Relaxed structures from a DFT study of an N dangling bond (backed by two Si) near the interface of Si3N4 on the polar faces of GaN

They can include metastable forms and reference structures, such as a clean host or a free molecule. Learned potentials proposed many of the starting structures, and made any amorphous part.

A periodic cell (Ga75H20N146Si50, charge +1), relaxed in r2SCAN:
291
Lattice="11.4786 0 0 -0.4415 11.4701 0 -0.2932 -0.2245 23.9293" pbc="T T T"
H 7.247 10.309 0.026
N 10.153 1.229 0.434
N 0.026 6.624 0.513
N 9.169 4.404 0.674
N 1.683 0.436 0.835
N 6.984 1.965 0.792
N 3.822 2.712 0.836
N 0.752 3.572 0.803
N 6.122 4.981 0.765
N 3.049 5.778 0.848
N 2.164 8.86 0.834
N 10.538 9.637 0.783
N 4.297 11.092 0.789
N 8.302 7.356 0.922
N 5.262 8.079 0.899
N 7.416 10.405 1.016
Ga 8.728 2.499 1.253
Ga 10.132 7.841 1.343
Ga 9.232 10.973 1.323
Ga 0.399 1.683 1.35
Ga 5.682 3.17 1.409
Ga 10.941 4.872 1.406
Ga 4.742 6.264 1.417
Ga 1.777 7.031 1.356
Ga 0.839 10.188 1.391
Ga 6.527 0.275 1.456
Ga 3.366 0.902 1.464
Ga 2.572 4.09 1.459
Ga 7.838 5.562 1.459
Ga 3.915 9.338 1.5
Ga 6.998 8.615 1.564
N 0.357 1.749 3.331
N 8.797 2.509 3.269
N 10.968 4.836 3.329
N 1.693 7.093 3.345
N 10.11 7.85 3.307
N 9.224 10.943 3.302
N 6.537 0.202 3.408
N 3.476 0.953 3.412
N 5.655 3.263 3.369
N 2.569 4.007 3.403
N 7.877 5.553 3.379
N 4.815 6.319 3.386
N 3.914 9.368 3.418
N 0.818 10.13 3.364
N 7.008 8.616 3.468
Ga 1.682 0.459 3.991
Ga 10.095 1.244 3.994
Ga 7.015 2.002 3.967
Ga 3.903 2.742 4.032
Ga 0.804 3.515 3.999
Ga 9.214 4.272 3.983
Ga 6.105 5.033 4.024
Ga 3.025 5.811 3.985
Ga -0.049 6.604 4.015
Ga 8.357 7.337 4.019
Ga 2.124 8.865 4.021
Ga 10.534 9.65 3.978
Ga 7.461 10.432 4.013
Ga 5.234 8.085 4.061
Ga 4.348 11.163 4.061
N 7.02 1.997 5.941
N 9.227 4.281 5.938
N 10.537 9.654 5.942
N 1.695 0.469 5.966
N 10.103 1.235 5.962
N 3.915 2.753 5.986
N 0.817 3.518 5.96
N 6.129 5.038 5.968
N 3.033 5.811 5.952
N -0.057 6.587 5.966
N 8.355 7.348 5.962
N 5.24 8.1 5.997
N 2.14 8.882 5.971
N 7.465 10.422 5.968
N 4.355 11.169 6.006
Ga 6.573 0.22 6.606
Ga 3.457 0.975 6.622
Ga 0.388 1.741 6.634
Ga 8.775 2.504 6.599
Ga 5.688 3.252 6.605
Ga 2.586 4.031 6.604
Ga 10.988 4.795 6.601
Ga 7.899 5.557 6.573
Ga 4.798 6.303 6.604
Ga 1.722 7.092 6.594
Ga 10.113 7.883 6.607
Ga 7.019 8.629 6.58
Ga 3.907 9.377 6.609
Ga 0.821 10.16 6.617
Ga 9.228 10.924 6.615
N 7.906 5.568 8.515
N 1.736 7.097 8.539
N 7.021 8.631 8.528
N 6.57 0.212 8.575
N 3.465 0.979 8.581
N 0.403 1.739 8.618
N 8.779 2.515 8.56
N 5.693 3.247 8.566
N 2.593 4.026 8.569
N 11.006 4.798 8.562
N 4.814 6.292 8.556
N 10.125 7.912 8.563
N 3.914 9.367 8.551
N 0.839 10.162 8.592
N 9.234 10.931 8.582
Ga -0.034 6.609 9.144
Ga 8.351 7.353 9.137
Ga 5.255 8.091 9.136
Ga 10.098 1.249 9.221
Ga 7.024 1.993 9.217
Ga 3.92 2.761 9.217
Ga 9.224 4.311 9.166
Ga 6.16 5.028 9.178
Ga 3.036 5.81 9.195
Ga 2.156 8.87 9.214
Ga 7.464 10.405 9.183
Ga 4.339 11.153 9.169
Ga 1.729 0.454 9.283
Ga 0.85 3.526 9.254
Ga 10.567 9.695 9.273
N 9.23 4.356 11.109
N 6.19 4.998 11.139
N 3.037 5.811 11.143
N -0.034 6.645 11.071
N 8.364 7.364 11.061
N 5.271 8.058 11.075
N 4.305 11.108 11.11
N 10.074 1.277 11.179
N 7.04 1.98 11.206
N 3.927 2.769 11.18
N 2.175 8.846 11.174
N 7.455 10.399 11.153
N 1.755 0.442 11.279
N 0.849 3.539 11.268
N 10.584 9.765 11.306
Ga 6.508 0.16 11.713
Ga 10.99 4.887 11.686
Ga 4.83 6.263 11.699
Ga 10.111 7.921 11.706
Ga 7.022 8.594 11.697
Ga 3.962 9.294 11.743
Ga 3.531 0.978 11.85
Ga 8.807 2.61 11.793
Ga 5.698 3.234 11.79
Ga 7.912 5.623 11.807
Ga 1.711 7.065 11.801
Ga 0.38 1.715 11.857
Ga 2.633 4.066 11.914
Ga 9.149 11.007 11.854
Ga 0.959 10.113 12.002
H 0.233 1.458 13.389
N 6.098 -0.046 13.535
H 3.893 1.165 13.463
N 5.058 6.104 13.596
N 10.018 7.875 13.6
N 7.01 8.287 13.587
N 9.008 3.034 13.714
N 10.878 5.254 13.653
N 1.448 7.141 13.726
N 4.102 8.679 13.743
N 2.987 4.289 13.79
N 8.172 5.787 13.763
N 9.018 -0.023 13.925
N 5.601 3.144 13.871
H 0.117 4.616 14.013
N 1.623 9.807 13.952
H 6.574 3.372 14.109
H 4.31 9.621 14.112
Si -0.18 6.934 14.233
Si 8.438 7.47 14.165
Si 5.531 7.61 14.193
Si 4.591 4.659 14.344
Si 9.296 4.659 14.274
H 0.627 2.499 14.381
Si 5.548 1.296 14.533
Si 2.44 8.333 14.469
H 9.318 10.943 14.459
Si 6.944 11.148 14.609
Si 8.819 1.669 14.712
N 0.662 3.263 15.072
Si 2.24 3.874 15.245
N 7.238 1.353 15.251
Si 0.932 10.53 15.261
N 1.532 0.741 15.509
N 10.71 10.532 15.692
N 3.389 2.696 15.832
N 8.482 7.944 15.847
N 4.651 0.417 15.897
N 10.116 1.681 15.888
N 5.718 7.625 15.906
N 6.574 10.167 15.928
Si 10.738 3.226 15.992
N 9.47 4.341 16.018
N -0.372 6.952 15.973
N 4.674 4.826 16.08
N 2.821 7.991 16.165
Si -0.078 0.678 16.281
Si 3.032 1.133 16.274
N 1.898 5.195 16.407
Si 7.034 8.596 16.449
Si 9.777 7.636 16.897
Si 4.392 7.891 16.892
N 1.334 9.987 16.912
Si 5.265 10.846 16.921
H 6.407 2.023 17.047
Si 4.542 3.324 16.97
Si 0.495 5.917 17.035
N 10.647 4.434 17.235
Si 3.42 5.372 17.206
Si -0.31 10.134 17.33
N 4.265 9.538 17.535
Si 2.544 9.126 17.627
N 5.695 2.343 17.709
H 6.75 6.082 17.799
N 2.608 1.317 17.917
N -0.12 0.265 18.007
N 10.311 8.902 17.984
N 9.351 6.477 18.066
N 4.044 6.676 18.099
N 6.849 0.109 18.173
N 3.485 3.97 18.177
N 7.079 8.757 18.159
H 2.076 0.572 18.341
H 8.813 2.035 18.366
N 0.582 6.75 18.547
Si 7.875 6.021 18.739
Si 2.676 2.694 18.92
Si 7.359 10.349 18.89
N 9.631 2.186 18.962
Si 9.864 3.888 18.962
Si 5.911 1.264 19.153
N 8.248 4.43 19.268
Si 10.53 6.513 19.319
N 2.093 8.824 19.348
Si 10.354 0.675 19.391
N 8.963 10.67 19.503
Si 6.476 8.115 19.723
Si 10.09 9.289 19.675
Si 4.249 6.26 19.824
N 4.964 -0.073 19.95
N 1.264 2.988 19.886
N 10.909 4.898 19.872
Si 1.582 7.244 19.933
N 3.776 2.286 20.138
N 5.384 4.888 20.166
N 2.524 5.821 20.225
N 7.472 6.841 20.229
N 9.885 7.745 20.318
N 4.868 7.908 20.272
N 6.619 9.74 20.321
N 6.37 2.474 20.366
Si 7.049 4.056 20.424
N 2.123 0.295 20.495
Si 1.083 4.606 20.535
N -0.048 9.87 20.635
Si 1.702 10.043 20.598
Si 3.756 0.719 20.801
Si 4.861 3.35 20.769
Si 4.763 9.728 20.811
Si 1.109 1.582 21.018
N 10.954 0.951 21.089
H -0.398 10.697 21.132
N 0.684 7.337 21.529
Si 8.671 7.343 21.458
H 0.153 8.209 21.502
N 3.123 9.869 21.682
Si 7.241 10.073 21.922
N 8.344 0.264 22.147
N 7.334 4.311 22.157
N 0.708 4.799 22.232
N 9.537 5.99 22.316
N 8.186 8.719 22.308
N 4.492 3.63 22.421
N 5.513 10.133 22.409
H 7.55 0.796 22.526
N 4.056 0.927 22.475
Si 9.777 1.246 22.495
N 1.651 2.295 22.498
N 10.084 3.017 22.498
H 5.459 6.114 22.562
Si -0.182 6.218 22.625
Si 8.94 4.378 22.826
Si 5.761 4.721 22.949
Si 3.405 2.394 23.046
Si 0.352 3.337 23.01
Si 4.039 10.821 22.972
H 1.934 8.643 23.741
H 10.183 9.402 23.691
H 7.948 7.292 23.841
H 5.007 7.912 23.809

A periodic cell (Ga75H20N146Si50, net moment 1 μB), relaxed in HSE06:
291
Lattice="11.4786 0 0 -0.4415 11.4701 0 -0.2932 -0.2245 23.9293" pbc="T T T"
H 7.247 10.301 0.024
N 10.161 1.231 0.445
N 0.029 6.629 0.537
N 9.183 4.404 0.683
N 6.994 1.965 0.818
N 3.838 2.713 0.837
N 0.762 3.566 0.831
N 6.131 4.981 0.762
N 2.166 8.858 0.838
N 10.538 9.636 0.792
N 4.303 11.087 0.776
N 1.685 0.433 0.862
N 3.055 5.777 0.885
N 8.306 7.358 0.929
N 5.265 8.079 0.901
N 7.417 10.402 1.012
Ga 8.739 2.5 1.252
Ga 9.231 10.973 1.32
Ga 6.529 0.27 1.45
Ga 0.402 1.682 1.36
Ga 5.69 3.174 1.408
Ga 10.951 4.875 1.412
Ga 4.753 6.261 1.417
Ga 1.779 7.03 1.366
Ga 10.135 7.839 1.351
Ga 0.84 10.183 1.396
Ga 3.376 0.901 1.454
Ga 2.581 4.082 1.465
Ga 7.846 5.562 1.455
Ga 3.917 9.338 1.495
Ga 7 8.614 1.563
N 0.354 1.744 3.339
N 8.798 2.506 3.272
N 10.967 4.833 3.335
N 10.106 7.847 3.314
N 9.219 10.939 3.301
N 6.533 0.196 3.404
N 3.476 0.948 3.406
N 5.653 3.262 3.37
N 2.569 4.001 3.409
N 7.875 5.55 3.378
N 4.816 6.317 3.388
N 1.69 7.091 3.353
N 3.909 9.365 3.414
N 0.814 10.123 3.369
N 7.003 8.613 3.467
Ga 1.682 0.453 3.985
Ga 10.091 1.238 3.994
Ga 7.012 1.997 3.956
Ga 3.901 2.735 4.028
Ga 0.801 3.511 3.998
Ga 9.211 4.269 3.981
Ga 6.103 5.03 4.021
Ga 3.024 5.807 3.979
Ga -0.053 6.601 4.017
Ga 8.351 7.334 4.018
Ga 2.121 8.862 4.023
Ga 10.529 9.647 3.979
Ga 7.456 10.428 4.01
Ga 5.229 8.084 4.059
Ga 4.344 11.158 4.058
N 7.008 1.988 5.931
N 9.215 4.276 5.934
N 3.022 5.806 5.947
N 10.527 9.648 5.939
N 1.687 0.459 5.961
N 10.092 1.225 5.959
N 3.902 2.744 5.979
N 0.808 3.512 5.955
N 6.116 5.033 5.964
N -0.067 6.583 5.964
N 8.343 7.344 5.96
N 5.227 8.096 5.993
N 2.13 8.875 5.972
N 7.454 10.415 5.962
N 4.343 11.16 6.001
Ga 6.56 0.21 6.599
Ga 3.446 0.966 6.621
Ga 0.379 1.733 6.624
Ga 8.762 2.494 6.586
Ga 5.674 3.244 6.592
Ga 2.577 4.025 6.598
Ga 10.979 4.789 6.593
Ga 7.885 5.553 6.566
Ga 4.784 6.3 6.599
Ga 1.712 7.085 6.594
Ga 10.103 7.878 6.602
Ga 7.004 8.625 6.578
Ga 3.895 9.371 6.613
Ga 0.809 10.152 6.619
Ga 9.216 10.913 6.613
N 8.758 2.499 8.541
N 5.668 3.238 8.544
N 10.992 4.792 8.547
N 7.882 5.566 8.505
N 4.789 6.289 8.547
N 1.718 7.088 8.537
N 6.997 8.629 8.522
N 6.549 0.197 8.563
N 3.446 0.967 8.577
N 0.387 1.73 8.599
N 2.578 4.02 8.558
N 10.11 7.905 8.553
N 3.893 9.357 8.553
N 0.817 10.149 8.591
N 9.214 10.912 8.575
Ga 9.206 4.301 9.133
Ga -0.053 6.603 9.14
Ga 8.335 7.356 9.122
Ga 5.235 8.082 9.141
Ga 10.085 1.232 9.199
Ga 6.993 1.981 9.19
Ga 3.898 2.751 9.215
Ga 0.835 3.516 9.241
Ga 6.129 5.018 9.159
Ga 3.015 5.801 9.2
Ga 2.134 8.86 9.22
Ga 7.443 10.399 9.19
Ga 4.32 11.142 9.177
Ga 1.707 0.443 9.28
Ga 10.547 9.681 9.284
N 8.346 7.379 11.037
N 10.059 1.25 11.144
N 9.202 4.34 11.061
N 6.145 4.983 11.111
N 3.008 5.804 11.146
N -0.059 6.636 11.061
N 5.248 8.046 11.078
N 4.281 11.091 11.114
N 6.993 1.964 11.16
N 3.898 2.757 11.171
N 0.832 3.53 11.239
N 2.146 8.834 11.178
N 7.429 10.396 11.161
N 1.717 0.427 11.259
N 10.554 9.744 11.317
Ga 6.476 0.158 11.719
Ga 8.767 2.57 11.708
Ga 10.966 4.868 11.652
Ga 7.874 5.626 11.718
Ga 4.801 6.25 11.708
Ga 10.091 7.898 11.734
Ga 6.999 8.586 11.706
Ga 3.932 9.28 11.748
Ga 0.355 1.713 11.846
Ga 5.666 3.218 11.778
Ga 1.677 7.054 11.817
Ga 3.49 0.962 11.86
Ga 2.61 4.054 11.923
Ga 9.128 11.001 11.863
Ga 0.931 10.105 12.007
H 3.737 1.11 13.443
H 0.211 1.513 13.389
N 6.109 0.012 13.553
N 8.931 2.963 13.578
N 10.813 5.201 13.592
N 8.099 5.779 13.629
N 5.025 6.091 13.603
N 9.998 7.818 13.631
N 6.984 8.276 13.595
N 1.401 7.132 13.74
N 4.06 8.673 13.741
N 2.959 4.276 13.8
N 9.027 -0.005 13.94
N 5.582 3.126 13.875
H 0.001 4.537 14.016
N 1.569 9.813 13.958
H 6.553 3.377 14.09
Si 9.181 4.595 14.082
H 4.268 9.605 14.125
Si 8.402 7.417 14.155
Si 5.497 7.601 14.195
Si -0.216 6.841 14.264
Si 4.56 4.642 14.362
H 0.477 2.641 14.455
Si 2.386 8.337 14.481
H 9.325 10.969 14.487
Si 5.613 1.335 14.591
Si 6.959 11.174 14.624
Si 8.845 1.702 14.718
N 0.575 3.385 15.148
N 7.266 1.367 15.292
Si 2.19 3.907 15.271
Si 0.899 10.591 15.255
N 1.528 0.796 15.514
N 10.676 10.642 15.674
N 3.376 2.735 15.846
N 9.197 4.272 15.751
N 4.663 0.462 15.905
N 10.106 1.825 15.913
N 5.692 7.644 15.905
N 8.465 7.858 15.856
N 6.587 10.169 15.928
N -0.407 6.761 16.006
N 4.7 4.828 16.092
Si 10.638 3.445 16.158
N 2.806 8.036 16.169
Si -0.091 0.793 16.289
Si 3.028 1.175 16.281
N 1.948 5.25 16.402
Si 7.035 8.583 16.439
Si 9.79 7.551 16.898
Si 4.377 7.924 16.901
N 1.284 10.012 16.891
Si 5.273 10.861 16.921
Si 4.536 3.337 16.986
H 6.416 2.048 17.072
Si 3.441 5.39 17.206
Si 0.488 5.745 17.151
Si -0.369 10.18 17.293
N 4.243 9.574 17.521
N 11.065 4.218 17.594
Si 2.511 9.157 17.597
N 5.686 2.348 17.722
H 6.806 6.046 17.833
N 2.592 1.351 17.925
N 10.296 8.898 17.93
N -0.14 0.299 18.003
N 9.406 6.425 18.105
N 4.061 6.695 18.101
N 6.843 0.115 18.176
N 3.498 3.998 18.203
N 7.08 8.764 18.152
H 2.04 0.613 18.333
N 0.603 6.742 18.583
H 8.747 2.134 18.66
Si 7.931 5.975 18.778
Si 2.678 2.722 18.94
Si 7.366 10.355 18.878
Si 10.049 3.893 19.032
N 9.658 2.204 19.103
Si 5.901 1.272 19.155
N 8.35 4.414 19.335
N 2.112 8.84 19.33
Si 10.367 0.679 19.415
Si 10.568 6.512 19.379
N 8.977 10.668 19.492
Si 10.107 9.29 19.63
Si 6.505 8.114 19.716
Si 4.276 6.27 19.822
Si 1.604 7.258 19.931
N 4.98 -0.075 19.954
N 1.305 3.024 19.964
N 3.822 2.282 20.119
N 10.931 4.968 20.064
N 5.425 4.896 20.178
N 7.501 6.846 20.238
N 2.564 5.854 20.267
N 9.898 7.773 20.325
N 4.897 7.917 20.269
N 6.641 9.744 20.316
N 6.399 2.474 20.367
Si 7.109 4.042 20.436
N 2.141 0.314 20.503
Si 1.123 4.651 20.606
N -0.024 9.885 20.575
Si 1.72 10.057 20.57
Si 3.774 0.722 20.8
Si 4.898 3.356 20.759
Si 4.784 9.732 20.799
Si 1.132 1.596 21.05
N 10.99 0.931 21.134
H -0.383 10.696 21.092
N 0.696 7.355 21.543
Si 8.687 7.362 21.463
H 0.149 8.213 21.492
N 3.141 9.882 21.665
Si 7.261 10.08 21.914
N 8.373 0.267 22.153
N 7.362 4.298 22.174
N 0.77 4.823 22.316
N 8.19 8.726 22.323
N 4.517 3.625 22.415
N 9.544 6.017 22.357
N 5.531 10.14 22.399
H 7.57 0.811 22.484
N 4.072 0.931 22.475
Si 9.808 1.25 22.503
N 1.674 2.296 22.535
N 10.12 3.025 22.524
H 5.486 6.112 22.563
Si -0.17 6.228 22.638
Si 8.969 4.389 22.836
Si 5.785 4.715 22.939
Si 3.426 2.399 23.044
Si 0.378 3.346 23.039
Si 4.054 10.822 22.954
H 1.928 8.636 23.748
H 10.177 9.396 23.702
H 7.962 7.296 23.849
H 5.013 7.908 23.813

A periodic cell (Ga75H20N146Si50, charge -1), relaxed in HSE06:
291
Lattice="11.4786 0 0 -0.4415 11.4701 0 -0.2932 -0.2245 23.9293" pbc="T T T"
H 7.241 10.295 0.017
N 10.162 1.234 0.442
N 0.029 6.63 0.536
N 9.184 4.406 0.68
N 6.994 1.965 0.811
N 3.84 2.715 0.834
N 0.763 3.568 0.83
N 6.133 4.982 0.761
N 2.164 8.856 0.831
N 10.537 9.635 0.784
N 4.304 11.088 0.769
N 1.685 0.431 0.853
N 3.055 5.776 0.881
N 8.304 7.357 0.923
N 5.263 8.077 0.894
N 7.416 10.401 1.004
Ga 8.74 2.499 1.248
Ga 10.134 7.838 1.347
Ga 9.229 10.972 1.313
Ga 6.529 0.269 1.444
Ga 3.375 0.901 1.446
Ga 0.403 1.682 1.356
Ga 5.691 3.173 1.405
Ga 10.951 4.874 1.411
Ga 4.752 6.26 1.415
Ga 1.778 7.028 1.364
Ga 0.839 10.182 1.39
Ga 2.582 4.082 1.465
Ga 7.846 5.561 1.454
Ga 3.915 9.338 1.486
Ga 6.998 8.613 1.557
N 0.352 1.738 3.332
N 8.795 2.5 3.265
N 10.964 4.827 3.332
N 1.687 7.084 3.35
N 10.103 7.84 3.308
N 9.216 10.932 3.292
N 6.529 0.19 3.396
N 3.472 0.943 3.397
N 5.65 3.256 3.365
N 2.566 3.995 3.406
N 7.872 5.544 3.374
N 4.812 6.311 3.383
N 3.905 9.358 3.405
N 0.811 10.117 3.361
N 6.999 8.606 3.459
Ga 1.679 0.447 3.985
Ga 10.088 1.231 3.989
Ga 7.009 1.991 3.954
Ga 3.897 2.727 4.028
Ga 0.798 3.503 3.998
Ga 9.208 4.262 3.98
Ga 6.1 5.024 4.019
Ga 3.02 5.8 3.981
Ga -0.056 6.594 4.016
Ga 8.348 7.328 4.015
Ga 2.118 8.855 4.021
Ga 10.526 9.64 3.975
Ga 7.452 10.421 4.004
Ga 5.224 8.078 4.056
Ga 4.339 11.151 4.052
N 10.087 1.212 5.947
N 7.001 1.978 5.922
N 9.209 4.264 5.928
N 3.015 5.793 5.945
N 10.522 9.634 5.929
N 1.681 0.448 5.956
N 3.894 2.731 5.975
N 0.801 3.499 5.95
N 6.109 5.023 5.957
N -0.072 6.57 5.959
N 8.338 7.331 5.952
N 5.218 8.085 5.986
N 2.125 8.863 5.967
N 7.447 10.402 5.95
N 4.334 11.148 5.99
Ga 6.551 0.198 6.593
Ga 3.44 0.953 6.625
Ga 0.37 1.72 6.627
Ga 8.758 2.48 6.586
Ga 5.667 3.234 6.591
Ga 2.568 4.011 6.603
Ga 10.972 4.776 6.595
Ga 7.879 5.54 6.567
Ga 4.778 6.288 6.601
Ga 1.705 7.073 6.597
Ga 10.097 7.865 6.604
Ga 6.998 8.611 6.574
Ga 3.889 9.361 6.615
Ga 0.802 10.139 6.619
Ga 9.209 10.9 6.609
N 6.535 0.181 8.542
N 8.752 2.479 8.53
N 5.655 3.227 8.536
N 10.983 4.774 8.54
N 7.873 5.546 8.499
N 4.78 6.272 8.544
N 1.708 7.072 8.536
N 10.103 7.883 8.547
N 6.988 8.605 8.508
N 3.439 0.949 8.577
N 0.375 1.712 8.593
N 2.565 4.003 8.557
N 3.885 9.344 8.551
N 0.808 10.131 8.581
N 9.205 10.89 8.556
Ga 9.197 4.279 9.14
Ga -0.063 6.58 9.149
Ga 8.327 7.337 9.125
Ga 5.228 8.066 9.142
Ga 10.071 1.202 9.213
Ga 6.983 1.964 9.179
Ga 3.887 2.734 9.219
Ga 0.82 3.497 9.25
Ga 6.123 5.002 9.165
Ga 3.006 5.784 9.204
Ga 2.124 8.845 9.222
Ga 7.43 10.382 9.18
Ga 4.317 11.127 9.19
Ga 1.693 0.425 9.281
Ga 10.535 9.664 9.288
N 8.337 7.354 11.034
N 10.042 1.195 11.14
N 6.97 1.946 11.125
N 9.189 4.31 11.055
N 6.137 4.968 11.116
N 2.999 5.783 11.146
N -0.065 6.601 11.068
N 5.235 8.024 11.072
N 7.399 10.371 11.113
N 4.278 11.075 11.129
N 1.699 0.405 11.248
N 3.881 2.738 11.169
N 0.814 3.508 11.242
N 2.139 8.813 11.176
N 10.55 9.709 11.289
Ga 6.484 0.146 11.726
Ga 8.751 2.51 11.718
Ga 10.94 4.837 11.674
Ga 7.874 5.601 11.736
Ga 4.793 6.234 11.711
Ga 10.086 7.878 11.727
Ga 6.992 8.579 11.701
Ga 3.925 9.262 11.746
Ga 5.655 3.193 11.766
Ga 1.668 7.033 11.821
Ga 3.468 0.938 11.869
Ga 0.322 1.68 11.851
Ga 2.593 4.031 11.926
Ga 9.094 10.931 11.929
Ga 0.909 10.084 11.996
H 3.658 1.066 13.438
H 0.221 1.526 13.397
N 8.839 2.986 13.512
N 6.223 0.128 13.574
N 10.792 5.192 13.626
N 5 6.089 13.608
N 10.004 7.81 13.622
N 6.97 8.24 13.572
N 8.095 5.793 13.651
N 1.402 7.124 13.745
N 4.062 8.673 13.736
N 2.942 4.273 13.801
N 8.601 11.053 13.788
N 5.573 3.141 13.875
H 6.548 3.427 14.022
H -0.018 4.528 14.045
N 1.569 9.807 13.962
Si 9.148 4.582 14.096
Si 8.403 7.434 14.149
H 4.271 9.601 14.131
Si 5.502 7.596 14.187
Si -0.221 6.838 14.268
Si 4.545 4.64 14.362
H 9.353 10.749 14.413
H 0.449 2.658 14.486
Si 2.389 8.335 14.48
Si 5.691 1.378 14.625
Si 7.134 11.272 14.597
Si 8.716 2.37 15.112
N 0.559 3.409 15.17
Si 2.175 3.92 15.277
Si 0.916 10.596 15.262
N 7.318 1.447 15.378
N 1.533 0.804 15.517
N 9.093 4.029 15.712
N 10.707 10.62 15.704
N 8.48 7.893 15.848
N 4.689 0.503 15.9
N 3.369 2.76 15.856
N 5.716 7.681 15.894
N 6.634 10.243 15.901
N 10.127 1.825 16.001
N -0.397 6.785 16.013
N 4.701 4.844 16.093
Si 10.636 3.462 16.207
N 2.829 8.045 16.17
Si -0.101 0.777 16.287
Si 3.035 1.192 16.275
N 1.95 5.272 16.404
Si 7.057 8.65 16.404
Si 9.796 7.577 16.893
Si 4.405 7.944 16.891
N 1.328 10.034 16.905
Si 5.311 10.892 16.888
Si 4.529 3.357 16.992
H 6.405 2.062 17.084
Si 3.445 5.413 17.202
Si 0.494 5.772 17.156
Si -0.323 10.183 17.315
N 4.278 9.597 17.507
N 11.078 4.26 17.615
Si 2.55 9.174 17.598
N 5.681 2.373 17.736
H 6.814 6.058 17.827
N 2.607 1.367 17.926
N 10.325 8.906 17.946
N -0.105 0.297 18.025
N 9.413 6.451 18.106
N 4.078 6.714 18.098
N 7.093 8.796 18.133
N 6.859 0.144 18.181
N 3.497 4.024 18.212
H 2.03 0.637 18.316
N 0.615 6.761 18.595
H 8.769 2.15 18.679
Si 7.941 5.99 18.769
Si 2.68 2.74 18.938
Si 7.38 10.378 18.87
Si 10.066 3.915 19.042
N 9.68 2.223 19.121
Si 5.911 1.286 19.154
N 8.359 4.431 19.338
N 2.136 8.856 19.334
Si 10.387 0.69 19.413
Si 10.574 6.536 19.378
N 8.988 10.683 19.501
Si 10.119 9.306 19.634
Si 6.517 8.137 19.692
Si 4.287 6.29 19.816
Si 1.616 7.277 19.935
N 4.988 -0.057 19.956
N 1.305 3.039 19.966
N 3.816 2.306 20.128
N 10.935 4.995 20.08
N 5.434 4.913 20.182
N 7.507 6.867 20.227
N 2.577 5.874 20.273
N 9.907 7.79 20.335
N 4.911 7.937 20.261
N 6.65 9.762 20.308
N 6.402 2.49 20.37
Si 7.114 4.059 20.433
N 2.151 0.327 20.506
Si 1.129 4.669 20.606
N -0.01 9.894 20.587
Si 1.733 10.071 20.569
Si 3.782 0.742 20.797
Si 4.902 3.373 20.757
Si 4.796 9.747 20.792
Si 1.141 1.608 21.049
N 11.003 0.939 21.141
H -0.366 10.706 21.103
Si 8.688 7.376 21.458
H 0.16 8.228 21.501
N 0.706 7.369 21.554
N 3.152 9.891 21.666
Si 7.269 10.092 21.906
N 8.38 0.278 22.151
N 7.367 4.309 22.174
N 0.778 4.834 22.319
N 8.191 8.736 22.324
N 4.522 3.638 22.417
N 9.545 6.029 22.359
N 5.541 10.154 22.395
H 7.579 0.818 22.491
N 4.082 0.942 22.474
Si 9.817 1.258 22.498
N 1.683 2.308 22.536
N 10.126 3.035 22.524
H 5.493 6.122 22.568
Si -0.167 6.238 22.635
Si 8.973 4.399 22.834
Si 5.791 4.723 22.938
Si 4.06 10.83 22.947
Si 3.432 2.409 23.041
Si 0.384 3.356 23.036
H 1.924 8.631 23.741
H 10.173 9.393 23.695
H 7.962 7.292 23.844
H 5.011 7.904 23.806
